Relaxed structures from a DFT study of the etch step (*N)SiF3 + H2O(g) + H2O(g) → *NH + H2O(g) + SiF3(OH)(g) (H2O breaking the last Si-N back bond, with a second H2O as the proton's relay; once the site has reacted with 2 HF; the site also has a dative bond) on β-Si3N4(0001) with 6.0 NH2 and 6.0 NH per nm²

They can include metastable forms and reference structures, such as a clean host or a free molecule. Learned potentials proposed many of the starting structures, and made any amorphous part.

A slab (F3H49N68O2Si45), relaxed in r2SCAN+rVV10 with the first 60 atoms held:
167
Lattice="13.1581 0 0 -6.5791 11.3953 0 0 0 25" pbc="T T F"
H 10.91 0.98 6
H 6.86 1.36 6
H 1.97 1.46 6
H 4.33 4.77 6
H 0.28 5.16 6
H 8.55 5.26 6
H -2.25 8.57 6
H 6.86 8.96 6
H 1.97 9.06 6
H 4.55 1.87 6.36
H -0.66 2.73 6.36
H 9.27 3 6.36
H -2.03 5.66 6.36
H 5.92 6.52 6.36
H 2.69 6.8 6.36
H 4.55 9.46 6.36
H -0.66 10.32 6.36
H -3.89 10.6 6.36
N 8.77 0 7.2
Si 10.49 0.21 7.2
Si 7.73 1.38 7.2
Si 1.52 2.21 7.2
N -0.2 2.39 7.2
N 4.61 2.43 7.2
N 8.75 2.78 7.2
N 2.19 3.8 7.2
Si 3.91 4.01 7.2
Si 1.15 5.18 7.2
Si 8.1 6.01 7.2
N -1.97 6.22 7.2
N 6.38 6.19 7.2
N 2.17 6.58 7.2
N 8.768 7.6 7.2
Si -2.67 7.81 7.2
Si 7.73 8.98 7.2
Si 1.52 9.8 7.2
N -0.2 9.99 7.2
N 4.61 10.02 7.2
N -4.41 10.38 7.2
N 4.39 0 8.65
N 10.98 1.02 8.65
N 1.97 1.37 8.65
N 6.78 1.41 8.65
Si 5.06 1.59 8.65
Si -1.15 2.42 8.65
Si 9.25 3.59 8.65
N -2.19 3.8 8.65
N 4.41 4.82 8.65
N 0.2 5.2 8.65
N 8.55 5.17 8.65
Si -1.52 5.39 8.65
Si 5.43 6.22 8.65
Si 2.67 7.38 8.65
N 4.39 7.6 8.65
N -2.17 8.62 8.65
N 1.97 8.97 8.65
N 6.78 9 8.65
Si 5.06 9.19 8.65
Si -1.15 10.02 8.65
Si -3.91 11.18 8.65
N 8.772 0.007 10.119
Si 10.49 0.199 10.102
Si 7.739 1.395 10.102
Si 1.51 2.212 10.096
N -0.216 2.4 10.095
N 4.636 2.418 10.101
N 8.76 2.797 10.097
Si 3.929 3.997 10.119
Si 1.164 5.183 10.093
Si 8.085 6.004 10.105
N -1.949 6.213 10.101
N 6.356 6.182 10.098
N 2.174 6.593 10.1
N -4.383 7.591 10.125
Si -2.663 7.798 10.106
Si 7.74 8.98 10.103
Si 1.508 9.816 10.095
N -0.214 9.985 10.094
N 4.62 10.01 10.099
N -4.39 10.373 10.096
N 2.204 3.803 10.168
N 2.021 1.348 11.463
Si -1.168 2.408 11.547
N 0.222 5.184 11.547
Si 2.656 7.425 11.55
N 1.967 8.997 11.547
N 10.98 1.005 11.554
N 6.801 1.414 11.557
Si 5.081 1.567 11.555
Si 9.244 3.604 11.559
N 4.402 4.799 11.593
N 8.543 5.18 11.557
Si -1.507 5.385 11.565
Si 5.416 6.213 11.563
N -2.158 8.593 11.558
N 6.806 9.015 11.56
Si 5.089 9.187 11.561
Si -1.146 9.99 11.562
Si -3.892 11.177 11.557
N -2.193 3.8 11.661
N 4.377 7.599 11.663
N -2.173 11.373 11.66
H 2.261 1.971 12.229
N -0.19 2.445 12.949
N 4.549 2.426 12.929
N 8.744 2.726 12.938
N 6.451 6.275 12.917
N 2.088 6.588 12.943
N -0.141 9.989 12.944
N 4.594 10.065 12.941
Si 10.479 0.224 13.022
Si 7.718 1.36 13.026
H 0.463 1.676 13.042
Si 1.168 5.151 12.972
Si 8.142 6.028 13.019
N -1.982 6.253 12.959
Si -2.657 7.833 13.036
Si 7.738 8.98 13.035
Si 1.553 9.811 13.02
N -4.439 10.379 12.969
Si 3.981 4.015 13.095
N 8.778 0.005 13.163
N -4.361 7.617 13.168
N 2.291 3.951 13.487
H -2.435 5.646 13.643
H 2.818 6.61 13.647
H 6.139 6.994 13.574
H -0.5 10.645 13.636
H 4.309 1.821 13.706
H 9.468 2.74 13.651
H 4.238 9.434 13.655
H -3.739 10.4 13.708
H -0.777 2.477 13.772
H 5.574 5.219 14.316
N 6.748 1.257 14.446
H -0.641 4.533 14.435
N 8.674 5.186 14.427
N -2.228 8.733 14.44
N 6.734 8.846 14.431
N 2.128 9.008 14.443
N 10.908 1.069 14.479
H 8.334 4.237 14.511
N 4.686 4.757 14.491
N 0.28 4.947 14.511
H -1.253 8.915 14.619
H 1.728 8.114 14.681
H 6.129 9.614 14.676
H 6.205 2.047 14.766
H 11.841 0.981 14.86
Si 1.753 3.624 15.104
H 4.106 5.346 15.074
H 0.179 5.79 15.067
H 7.244 0.876 15.24
H 10.238 0.945 15.225
H 7.163 8.435 15.248
H 8.45 5.678 15.288
H -2.716 8.458 15.281
H 2.178 9.605 15.257
F 2.923 2.541 15.494
F 0.564 2.67 15.624
H 5.218 3.74 15.798
F 2.168 4.716 16.22
O 5.687 3.34 16.583
H 6.471 4.96 16.903
O 6.851 5.862 16.872
H 4.976 2.941 17.092
H 6.756 6.189 17.769

A slab (F3H45N68Si45), relaxed in r2SCAN+rVV10 with the first 60 atoms held:
161
Lattice="13.1581 0 0 -6.5791 11.3953 0 0 0 25" pbc="T T F"
H 10.91 0.98 6
H 6.86 1.36 6
H 1.97 1.46 6
H 4.33 4.77 6
H 0.28 5.16 6
H 8.55 5.26 6
H -2.25 8.57 6
H 6.86 8.96 6
H 1.97 9.06 6
H 4.55 1.87 6.36
H -0.66 2.73 6.36
H 9.27 3 6.36
H -2.03 5.66 6.36
H 5.92 6.52 6.36
H 2.69 6.8 6.36
H 4.55 9.46 6.36
H -0.66 10.32 6.36
H -3.89 10.6 6.36
N 8.77 0 7.2
Si 10.49 0.21 7.2
Si 7.73 1.38 7.2
Si 1.52 2.21 7.2
N -0.2 2.39 7.2
N 4.61 2.43 7.2
N 8.75 2.78 7.2
N 2.19 3.8 7.2
Si 3.91 4.01 7.2
Si 1.15 5.18 7.2
Si 8.1 6.01 7.2
N -1.97 6.22 7.2
N 6.38 6.19 7.2
N 2.17 6.58 7.2
N 8.768 7.6 7.2
Si -2.67 7.81 7.2
Si 7.73 8.98 7.2
Si 1.52 9.8 7.2
N -0.2 9.99 7.2
N 4.61 10.02 7.2
N -4.41 10.38 7.2
N 4.39 0 8.65
N 10.98 1.02 8.65
N 1.97 1.37 8.65
N 6.78 1.41 8.65
Si 5.06 1.59 8.65
Si -1.15 2.42 8.65
Si 9.25 3.59 8.65
N -2.19 3.8 8.65
N 4.41 4.82 8.65
N 0.2 5.2 8.65
N 8.55 5.17 8.65
Si -1.52 5.39 8.65
Si 5.43 6.22 8.65
Si 2.67 7.38 8.65
N 4.39 7.6 8.65
N -2.17 8.62 8.65
N 1.97 8.97 8.65
N 6.78 9 8.65
Si 5.06 9.19 8.65
Si -1.15 10.02 8.65
Si -3.91 11.18 8.65
N 8.769 0.005 10.124
Si 10.488 0.198 10.102
Si 7.737 1.395 10.103
Si 1.509 2.213 10.095
N -0.217 2.399 10.094
N 4.635 2.417 10.098
N 8.76 2.798 10.098
Si 3.928 3.997 10.12
Si 1.165 5.185 10.093
Si 8.085 6.006 10.102
N -1.95 6.214 10.1
N 6.357 6.182 10.098
N 2.176 6.595 10.102
N -4.383 7.593 10.128
Si -2.662 7.799 10.106
Si 7.739 8.981 10.104
Si 1.508 9.811 10.099
N -0.214 9.986 10.094
N 4.619 10.01 10.098
N -4.39 10.373 10.095
N 2.203 3.804 10.165
N 2.017 1.347 11.462
Si -1.17 2.406 11.544
N 0.224 5.19 11.549
N 10.974 1.005 11.554
N 6.797 1.423 11.558
Si 5.075 1.57 11.553
Si 9.247 3.607 11.558
N 4.406 4.796 11.593
N 8.551 5.185 11.554
Si -1.502 5.387 11.562
Si 5.417 6.208 11.565
Si 2.661 7.419 11.559
N -2.156 8.594 11.558
N 1.962 8.991 11.555
N 6.805 9.018 11.562
Si 5.086 9.185 11.56
Si -1.146 9.993 11.561
Si -3.893 11.179 11.554
N -2.191 3.802 11.661
N 4.381 7.597 11.659
N -2.173 11.374 11.656
H 2.246 1.976 12.228
N -0.196 2.434 12.943
N 4.529 2.42 12.926
N 8.746 2.734 12.941
N 6.458 6.257 12.911
N -0.143 9.998 12.944
N 4.583 10.06 12.94
Si 10.476 0.224 13.022
Si 7.717 1.369 13.024
H 0.448 1.658 13.042
Si 1.178 5.148 12.972
Si 8.143 6.036 13.009
N -1.979 6.255 12.956
N 2.124 6.567 12.954
Si -2.651 7.835 13.036
Si 7.737 8.982 13.033
Si 1.55 9.813 13.026
N -4.43 10.376 12.965
Si 3.981 4.025 13.1
N 8.772 0.012 13.177
N -4.357 7.621 13.179
N 2.282 3.925 13.466
H 9.481 2.731 13.643
H -2.432 5.642 13.635
H 2.901 6.496 13.612
H 6.1 6.899 13.617
H 4.196 9.43 13.641
H -0.502 10.655 13.634
H 4.186 1.807 13.659
H -3.727 10.396 13.7
H -0.776 2.487 13.768
N 6.723 1.297 14.431
H -0.655 4.552 14.423
N 4.59 4.905 14.443
N 8.693 5.196 14.421
N -2.218 8.732 14.442
N 6.738 8.873 14.439
N 2.137 9.009 14.436
N 10.906 1.071 14.48
N 0.281 4.928 14.506
H 5.58 5.085 14.496
H 6.063 2.039 14.611
H 8.342 4.26 14.565
H 1.846 8.062 14.623
H -1.241 8.909 14.618
H 6.099 9.637 14.606
H 11.847 1.002 14.845
Si 1.728 3.563 15.071
H 0.218 5.758 15.087
H 10.255 0.89 15.233
H 7.187 1.005 15.279
H 4.194 4.701 15.349
H 8.634 5.74 15.271
H -2.705 8.463 15.285
H 7.245 8.646 15.283
H 2.153 9.567 15.277
F 2.895 2.463 15.42
F 0.533 2.611 15.58
F 2.14 4.603 16.234

A slab (H46N68Si44), relaxed in r2SCAN+rVV10 with the first 60 atoms held:
158
Lattice="13.1581 0 0 -6.5791 11.3953 0 0 0 25" pbc="T T F"
H 10.91 0.98 6
H 6.86 1.36 6
H 1.97 1.46 6
H 4.33 4.77 6
H 0.28 5.16 6
H 8.55 5.26 6
H -2.25 8.57 6
H 6.86 8.96 6
H 1.97 9.06 6
H 4.55 1.87 6.36
H -0.66 2.73 6.36
H 9.27 3 6.36
H -2.03 5.66 6.36
H 5.92 6.52 6.36
H 2.69 6.8 6.36
H 4.55 9.46 6.36
H -0.66 10.32 6.36
H -3.89 10.6 6.36
N 8.77 0 7.2
Si 10.49 0.21 7.2
Si 7.73 1.38 7.2
Si 1.52 2.21 7.2
N -0.2 2.39 7.2
N 4.61 2.43 7.2
N 8.75 2.78 7.2
N 2.19 3.8 7.2
Si 3.91 4.01 7.2
Si 1.15 5.18 7.2
Si 8.1 6.01 7.2
N -1.97 6.22 7.2
N 6.38 6.19 7.2
N 2.17 6.58 7.2
N 8.768 7.6 7.2
Si -2.67 7.81 7.2
Si 7.73 8.98 7.2
Si 1.52 9.8 7.2
N -0.2 9.99 7.2
N 4.61 10.02 7.2
N -4.41 10.38 7.2
N 4.39 0 8.65
N 10.98 1.02 8.65
N 1.97 1.37 8.65
N 6.78 1.41 8.65
Si 5.06 1.59 8.65
Si -1.15 2.42 8.65
Si 9.25 3.59 8.65
N -2.19 3.8 8.65
N 4.41 4.82 8.65
N 0.2 5.2 8.65
N 8.55 5.17 8.65
Si -1.52 5.39 8.65
Si 5.43 6.22 8.65
Si 2.67 7.38 8.65
N 4.39 7.6 8.65
N -2.17 8.62 8.65
N 1.97 8.97 8.65
N 6.78 9 8.65
Si 5.06 9.19 8.65
Si -1.15 10.02 8.65
Si -3.91 11.18 8.65
N 8.771 0.009 10.127
Si 10.49 0.203 10.105
Si 7.738 1.399 10.102
Si 1.506 2.212 10.088
N -0.221 2.399 10.096
N 4.636 2.422 10.096
N 8.762 2.799 10.1
Si 3.917 3.998 10.108
Si 1.158 5.184 10.114
Si 8.085 6 10.105
N -1.947 6.213 10.102
N 6.358 6.182 10.101
N 2.176 6.593 10.1
N 8.773 7.588 10.13
Si -2.664 7.795 10.103
Si 7.738 8.977 10.103
Si 1.51 9.815 10.098
N -0.214 9.985 10.095
N 4.618 10.015 10.097
N -4.385 10.364 10.091
N 2.197 3.801 10.152
N 2.051 1.339 11.433
Si 5.074 1.574 11.549
Si 2.671 7.423 11.546
N 1.964 8.991 11.549
Si -3.883 11.17 11.545
N 10.975 1.003 11.565
N 6.794 1.418 11.557
Si -1.165 2.396 11.565
Si 9.256 3.603 11.565
N 4.392 4.807 11.574
N 0.233 5.195 11.588
N 8.543 5.178 11.561
Si -1.493 5.385 11.568
Si 5.414 6.211 11.563
N 4.39 7.605 11.65
N -2.173 8.601 11.556
N 6.799 9.027 11.561
Si 5.079 9.196 11.562
Si -1.147 9.989 11.561
N -2.177 3.798 11.663
N -2.167 11.375 11.668
H 2.284 1.963 12.199
N 4.536 2.447 12.923
N 8.747 2.729 12.942
N 6.431 6.224 12.933
N -2.026 6.26 12.936
N 2.156 6.593 12.945
N -0.151 9.978 12.948
N 4.564 10.065 12.944
Si 10.456 0.236 13.033
H 0.221 1.29 12.967
Si 7.719 1.365 13.018
N -0.186 2.224 12.974
H 0.625 2.832 12.952
Si 8.125 6.026 13.016
Si -2.685 7.836 13.023
Si 7.722 8.989 13.033
Si 1.543 9.797 13.025
N -4.432 10.378 12.964
Si 3.932 4.042 13.056
Si 1.141 5.24 13.079
N -4.389 7.621 13.181
N 2.176 11.391 13.181
N 2.217 3.896 13.316
H 9.504 2.658 13.624
H -2.442 5.631 13.623
H 2.897 6.588 13.642
H 6.082 6.885 13.626
H 4.181 9.426 13.64
H -0.51 10.635 13.639
H 4.308 1.818 13.683
H -3.711 10.366 13.683
H 2.035 3.396 14.181
N 10.855 1.159 14.43
N 6.717 1.314 14.434
N 8.688 5.196 14.425
N -2.241 8.725 14.439
N 6.718 8.894 14.438
H 11.759 1.612 14.483
H 8.396 4.237 14.548
N 4.454 4.863 14.468
N 0.235 5.274 14.54
H -0.509 5.961 14.534
N 2.111 8.995 14.45
H 6.156 2.134 14.622
H 5.422 5.08 14.642
H -1.258 8.889 14.597
H 6.086 9.666 14.597
H 1.757 8.072 14.654
H -0.173 4.386 14.81
H 10.509 0.825 15.316
H 7.227 1.044 15.264
H 3.882 4.85 15.297
H 8.617 5.721 15.285
H -2.698 8.406 15.282
H 7.23 8.674 15.282
H 2.095 9.579 15.275

A slab (H46N68Si44), relaxed in r2SCAN+rVV10 with the first 60 atoms held:
158
Lattice="13.1581 0 0 -6.5791 11.3953 0 0 0 25" pbc="T T F"
H 10.91 0.98 6
H 6.86 1.36 6
H 1.97 1.46 6
H 4.33 4.77 6
H 0.28 5.16 6
H 8.55 5.26 6
H -2.25 8.57 6
H 6.86 8.96 6
H 1.97 9.06 6
H 4.55 1.87 6.36
H -0.66 2.73 6.36
H 9.27 3 6.36
H -2.03 5.66 6.36
H 5.92 6.52 6.36
H 2.69 6.8 6.36
H 4.55 9.46 6.36
H -0.66 10.32 6.36
H -3.89 10.6 6.36
N 8.77 0 7.2
Si 10.49 0.21 7.2
Si 7.73 1.38 7.2
Si 1.52 2.21 7.2
N -0.2 2.39 7.2
N 4.61 2.43 7.2
N 8.75 2.78 7.2
N 2.19 3.8 7.2
Si 3.91 4.01 7.2
Si 1.15 5.18 7.2
Si 8.1 6.01 7.2
N -1.97 6.22 7.2
N 6.38 6.19 7.2
N 2.17 6.58 7.2
N 8.768 7.6 7.2
Si -2.67 7.81 7.2
Si 7.73 8.98 7.2
Si 1.52 9.8 7.2
N -0.2 9.99 7.2
N 4.61 10.02 7.2
N -4.41 10.38 7.2
N 4.39 0 8.65
N 10.98 1.02 8.65
N 1.97 1.37 8.65
N 6.78 1.41 8.65
Si 5.06 1.59 8.65
Si -1.15 2.42 8.65
Si 9.25 3.59 8.65
N -2.19 3.8 8.65
N 4.41 4.82 8.65
N 0.2 5.2 8.65
N 8.55 5.17 8.65
Si -1.52 5.39 8.65
Si 5.43 6.22 8.65
Si 2.67 7.38 8.65
N 4.39 7.6 8.65
N -2.17 8.62 8.65
N 1.97 8.97 8.65
N 6.78 9 8.65
Si 5.06 9.19 8.65
Si -1.15 10.02 8.65
Si -3.91 11.18 8.65
N 8.769 0.005 10.127
Si 10.489 0.203 10.103
Si 7.739 1.397 10.101
Si 1.501 2.215 10.09
N -0.223 2.39 10.104
N 4.63 2.419 10.097
N 8.761 2.799 10.1
Si 3.92 4.002 10.112
Si 1.159 5.187 10.113
Si 8.088 6.003 10.103
N -1.953 6.212 10.099
N 6.364 6.19 10.094
N 2.181 6.59 10.099
N -4.384 7.591 10.132
Si -2.663 7.796 10.103
Si 7.737 8.977 10.103
Si 1.51 9.81 10.099
N -0.214 9.985 10.095
N 4.618 10.014 10.096
N -4.39 10.366 10.091
N 2.198 3.801 10.154
N 2.032 1.34 11.45
Si 5.078 1.573 11.546
Si -3.886 11.167 11.545
N 10.975 1.004 11.557
N 6.795 1.423 11.558
Si -1.167 2.403 11.575
Si 9.253 3.605 11.564
N 4.423 4.803 11.573
N 0.225 5.217 11.579
N 8.541 5.18 11.56
Si -1.498 5.388 11.565
Si 5.424 6.217 11.556
Si 2.675 7.412 11.551
N 4.393 7.606 11.645
N -2.168 8.6 11.556
N 1.96 8.98 11.552
N 6.802 9.03 11.562
Si 5.081 9.196 11.56
Si -1.147 9.991 11.559
N -2.184 3.802 11.665
N -2.17 11.377 11.662
H 2.445 1.978 12.119
N 4.506 2.436 12.915
N 8.75 2.73 12.944
N 6.44 6.248 12.924
N -2.029 6.256 12.939
N 2.181 6.555 12.944
N -0.15 9.989 12.946
N 4.566 10.062 12.941
Si 10.466 0.235 13.028
Si 7.724 1.365 13.016
H 0.553 1.697 13.007
N -0.249 2.309 13.002
Si 8.128 6.032 13.013
Si -2.679 7.836 13.024
Si 7.726 8.991 13.033
Si 1.545 9.8 13.02
N -4.418 10.371 12.965
Si 3.96 4.053 13.066
Si 1.142 5.204 13.056
N -4.382 7.624 13.185
N 2.18 11.392 13.174
N 2.268 3.947 13.358
H 9.508 2.662 13.624
H 1.905 3.044 13.612
H -0.227 3.088 13.649
H -2.474 5.623 13.605
H 2.933 6.533 13.628
H 6.092 6.913 13.613
H 4.178 9.426 13.636
H -0.508 10.647 13.634
H 4.324 1.814 13.693
H -3.685 10.344 13.672
N 6.716 1.322 14.43
N 0.107 5.103 14.43
N 8.683 5.197 14.422
N -2.23 8.727 14.438
N 6.721 8.899 14.438
N 2.111 8.985 14.438
N 10.824 1.118 14.467
H 8.403 4.234 14.54
N 4.528 4.889 14.457
H -0.645 5.771 14.518
H 11.768 1.442 14.61
H 6.175 2.155 14.619
H 5.504 5.103 14.58
H 1.776 8.047 14.601
H -1.245 8.887 14.59
H 6.085 9.67 14.587
H 10.398 0.754 15.307
H 7.226 1.049 15.261
H 4.046 4.693 15.32
H 0.583 4.947 15.307
H 8.615 5.718 15.284
H -2.683 8.404 15.282
H 7.234 8.69 15.283
H 2.065 9.544 15.279

A slab (H46N68Si44), relaxed in r2SCAN+rVV10 with the first 60 atoms held:
158
Lattice="13.1581 0 0 -6.5791 11.3953 0 0 0 25" pbc="T T F"
H 10.91 0.98 6
H 6.86 1.36 6
H 1.97 1.46 6
H 4.33 4.77 6
H 0.28 5.16 6
H 8.55 5.26 6
H -2.25 8.57 6
H 6.86 8.96 6
H 1.97 9.06 6
H 4.55 1.87 6.36
H -0.66 2.73 6.36
H 9.27 3 6.36
H -2.03 5.66 6.36
H 5.92 6.52 6.36
H 2.69 6.8 6.36
H 4.55 9.46 6.36
H -0.66 10.32 6.36
H -3.89 10.6 6.36
N 8.77 0 7.2
Si 10.49 0.21 7.2
Si 7.73 1.38 7.2
Si 1.52 2.21 7.2
N -0.2 2.39 7.2
N 4.61 2.43 7.2
N 8.75 2.78 7.2
N 2.19 3.8 7.2
Si 3.91 4.01 7.2
Si 1.15 5.18 7.2
Si 8.1 6.01 7.2
N -1.97 6.22 7.2
N 6.38 6.19 7.2
N 2.17 6.58 7.2
N 8.768 7.6 7.2
Si -2.67 7.81 7.2
Si 7.73 8.98 7.2
Si 1.52 9.8 7.2
N -0.2 9.99 7.2
N 4.61 10.02 7.2
N -4.41 10.38 7.2
N 4.39 0 8.65
N 10.98 1.02 8.65
N 1.97 1.37 8.65
N 6.78 1.41 8.65
Si 5.06 1.59 8.65
Si -1.15 2.42 8.65
Si 9.25 3.59 8.65
N -2.19 3.8 8.65
N 4.41 4.82 8.65
N 0.2 5.2 8.65
N 8.55 5.17 8.65
Si -1.52 5.39 8.65
Si 5.43 6.22 8.65
Si 2.67 7.38 8.65
N 4.39 7.6 8.65
N -2.17 8.62 8.65
N 1.97 8.97 8.65
N 6.78 9 8.65
Si 5.06 9.19 8.65
Si -1.15 10.02 8.65
Si -3.91 11.18 8.65
N 8.77 0.006 10.125
Si 10.489 0.203 10.103
Si 7.739 1.397 10.101
Si 1.502 2.215 10.091
N -0.223 2.391 10.103
N 4.631 2.419 10.096
N 8.761 2.799 10.1
Si 3.921 4.002 10.116
Si 1.159 5.186 10.113
Si 8.086 6.003 10.104
N -1.953 6.212 10.1
N 6.362 6.19 10.096
N 2.181 6.59 10.098
N 8.774 7.59 10.132
Si -2.663 7.795 10.103
Si 7.737 8.978 10.103
Si 1.51 9.812 10.097
N -0.213 9.983 10.094
N 4.619 10.014 10.096
N -4.391 10.368 10.091
N 2.199 3.802 10.155
N 2.033 1.342 11.451
Si 5.078 1.567 11.541
Si 2.674 7.417 11.545
N 1.961 8.985 11.55
Si -3.886 11.169 11.545
N 10.975 1.004 11.557
N 6.796 1.418 11.556
Si -1.166 2.403 11.575
Si 9.252 3.605 11.563
N 4.423 4.8 11.582
N 0.227 5.216 11.581
N 8.537 5.179 11.561
Si -1.498 5.387 11.565
Si 5.421 6.215 11.559
N 4.392 7.606 11.648
N -2.166 8.596 11.557
N 6.802 9.03 11.562
Si 5.081 9.197 11.56
Si -1.148 9.988 11.557
N -2.184 3.801 11.665
N -2.169 11.372 11.654
H 2.431 1.981 12.131
N 4.507 2.424 12.904
N 8.748 2.731 12.943
N -2.029 6.253 12.941
N 6.438 6.258 12.929
N 2.171 6.563 12.937
N -0.151 9.988 12.945
N 4.563 10.063 12.94
Si 10.465 0.237 13.029
Si 7.721 1.367 13.018
H 0.582 1.736 12.982
N -0.246 2.312 13.002
Si 8.128 6.032 13.014
Si -2.678 7.835 13.025
Si 7.729 8.993 13.031
Si 1.543 9.803 13.018
N -4.416 10.371 12.964
Si 3.974 4.036 13.082
Si 1.145 5.203 13.057
N -4.381 7.624 13.185
N 2.178 11.393 13.176
N 2.279 3.958 13.368
H 9.503 2.667 13.627
H -0.222 3.102 13.634
H -2.477 5.621 13.605
H 2.9 6.594 13.641
H 6.111 6.958 13.596
H 4.18 9.427 13.637
H -0.513 10.645 13.633
H 4.396 1.821 13.709
H 1.938 3.085 13.738
H -3.687 10.351 13.675
N 6.716 1.333 14.434
N 0.113 5.106 14.432
N 8.682 5.196 14.422
N -2.23 8.725 14.439
N 6.72 8.899 14.435
N 2.101 8.983 14.44
N 10.83 1.122 14.463
H 8.388 4.237 14.541
N 4.618 4.71 14.519
H 5.527 5.145 14.528
H -0.648 5.763 14.516
H 11.775 1.449 14.594
H 6.199 2.177 14.646
H 1.715 8.067 14.618
H -1.245 8.887 14.593
H 6.089 9.675 14.582
H 3.997 5.065 15.226
H 10.408 0.769 15.31
H 7.219 1.029 15.257
H 0.576 4.937 15.312
H 8.605 5.718 15.283
H -2.686 8.407 15.283
H 7.236 8.696 15.281
H 2.064 9.556 15.272

A slab (H46N68Si44), relaxed in r2SCAN+rVV10 with the first 60 atoms held:
158
Lattice="13.1581 0 0 -6.5791 11.3953 0 0 0 25" pbc="T T F"
H 10.91 0.98 6
H 6.86 1.36 6
H 1.97 1.46 6
H 4.33 4.77 6
H 0.28 5.16 6
H 8.55 5.26 6
H -2.25 8.57 6
H 6.86 8.96 6
H 1.97 9.06 6
H 4.55 1.87 6.36
H -0.66 2.73 6.36
H 9.27 3 6.36
H -2.03 5.66 6.36
H 5.92 6.52 6.36
H 2.69 6.8 6.36
H 4.55 9.46 6.36
H -0.66 10.32 6.36
H -3.89 10.6 6.36
N 8.77 0 7.2
Si 10.49 0.21 7.2
Si 7.73 1.38 7.2
Si 1.52 2.21 7.2
N -0.2 2.39 7.2
N 4.61 2.43 7.2
N 8.75 2.78 7.2
N 2.19 3.8 7.2
Si 3.91 4.01 7.2
Si 1.15 5.18 7.2
Si 8.1 6.01 7.2
N -1.97 6.22 7.2
N 6.38 6.19 7.2
N 2.17 6.58 7.2
N 8.768 7.6 7.2
Si -2.67 7.81 7.2
Si 7.73 8.98 7.2
Si 1.52 9.8 7.2
N -0.2 9.99 7.2
N 4.61 10.02 7.2
N -4.41 10.38 7.2
N 4.39 0 8.65
N 10.98 1.02 8.65
N 1.97 1.37 8.65
N 6.78 1.41 8.65
Si 5.06 1.59 8.65
Si -1.15 2.42 8.65
Si 9.25 3.59 8.65
N -2.19 3.8 8.65
N 4.41 4.82 8.65
N 0.2 5.2 8.65
N 8.55 5.17 8.65
Si -1.52 5.39 8.65
Si 5.43 6.22 8.65
Si 2.67 7.38 8.65
N 4.39 7.6 8.65
N -2.17 8.62 8.65
N 1.97 8.97 8.65
N 6.78 9 8.65
Si 5.06 9.19 8.65
Si -1.15 10.02 8.65
Si -3.91 11.18 8.65
N 8.771 0.009 10.127
Si 10.49 0.203 10.105
Si 7.738 1.399 10.102
Si 1.506 2.212 10.088
N -0.221 2.399 10.096
N 4.636 2.422 10.096
N 8.763 2.799 10.1
Si 3.917 3.998 10.108
Si 1.158 5.184 10.113
Si 8.085 6 10.106
N -1.947 6.213 10.102
N 6.358 6.181 10.101
N 2.176 6.593 10.1
N 8.773 7.588 10.131
Si -2.664 7.795 10.103
Si 7.738 8.977 10.103
Si 1.51 9.815 10.098
N -0.214 9.984 10.095
N 4.618 10.015 10.097
N -4.385 10.364 10.091
N 2.197 3.801 10.152
N 2.051 1.339 11.433
Si 5.074 1.574 11.548
Si 2.671 7.422 11.547
N 1.964 8.991 11.55
Si -3.883 11.17 11.545
N 10.976 1.003 11.565
N 6.794 1.418 11.557
Si -1.165 2.396 11.565
Si 9.256 3.603 11.565
N 4.392 4.807 11.574
N 0.233 5.194 11.588
N 8.543 5.178 11.561
Si -1.493 5.385 11.568
Si 5.414 6.211 11.563
N 4.39 7.605 11.65
N -2.173 8.601 11.556
N 6.799 9.026 11.561
Si 5.079 9.196 11.562
Si -1.147 9.989 11.561
N -2.177 3.798 11.663
N -2.167 11.375 11.668
H 2.283 1.963 12.199
N 4.536 2.447 12.923
N 8.747 2.729 12.942
N 6.431 6.224 12.933
N -2.026 6.26 12.936
N 2.156 6.593 12.945
N -0.151 9.979 12.948
N 4.564 10.065 12.944
Si 10.456 0.236 13.033
H 0.219 1.289 12.968
Si 7.719 1.365 13.018
N -0.186 2.224 12.974
H 0.627 2.83 12.952
Si 8.125 6.026 13.016
Si -2.685 7.836 13.023
Si 7.722 8.989 13.032
Si 1.543 9.797 13.025
N -4.432 10.378 12.964
Si 3.932 4.041 13.056
Si 1.141 5.24 13.079
N -4.389 7.621 13.181
N 2.176 11.391 13.181
N 2.217 3.896 13.315
H 9.504 2.657 13.624
H -2.44 5.631 13.623
H 2.897 6.586 13.641
H 6.082 6.884 13.626
H 4.181 9.426 13.64
H -0.51 10.635 13.639
H 4.307 1.817 13.682
H -3.711 10.365 13.683
H 2.035 3.399 14.183
N 10.855 1.159 14.43
N 6.717 1.314 14.433
N 8.687 5.196 14.425
N -2.241 8.725 14.439
N 6.718 8.894 14.438
N 2.111 8.995 14.45
H 11.759 1.612 14.484
H 8.396 4.237 14.548
N 4.453 4.865 14.467
N 0.235 5.272 14.539
H -0.505 5.964 14.536
H 6.155 2.133 14.621
H 5.421 5.08 14.641
H -1.258 8.889 14.597
H 6.085 9.665 14.596
H 1.759 8.072 14.653
H -0.179 4.385 14.804
H 10.508 0.825 15.316
H 7.227 1.045 15.264
H 3.883 4.845 15.297
H 8.617 5.721 15.285
H -2.699 8.406 15.282
H 7.23 8.674 15.282
H 2.094 9.578 15.275
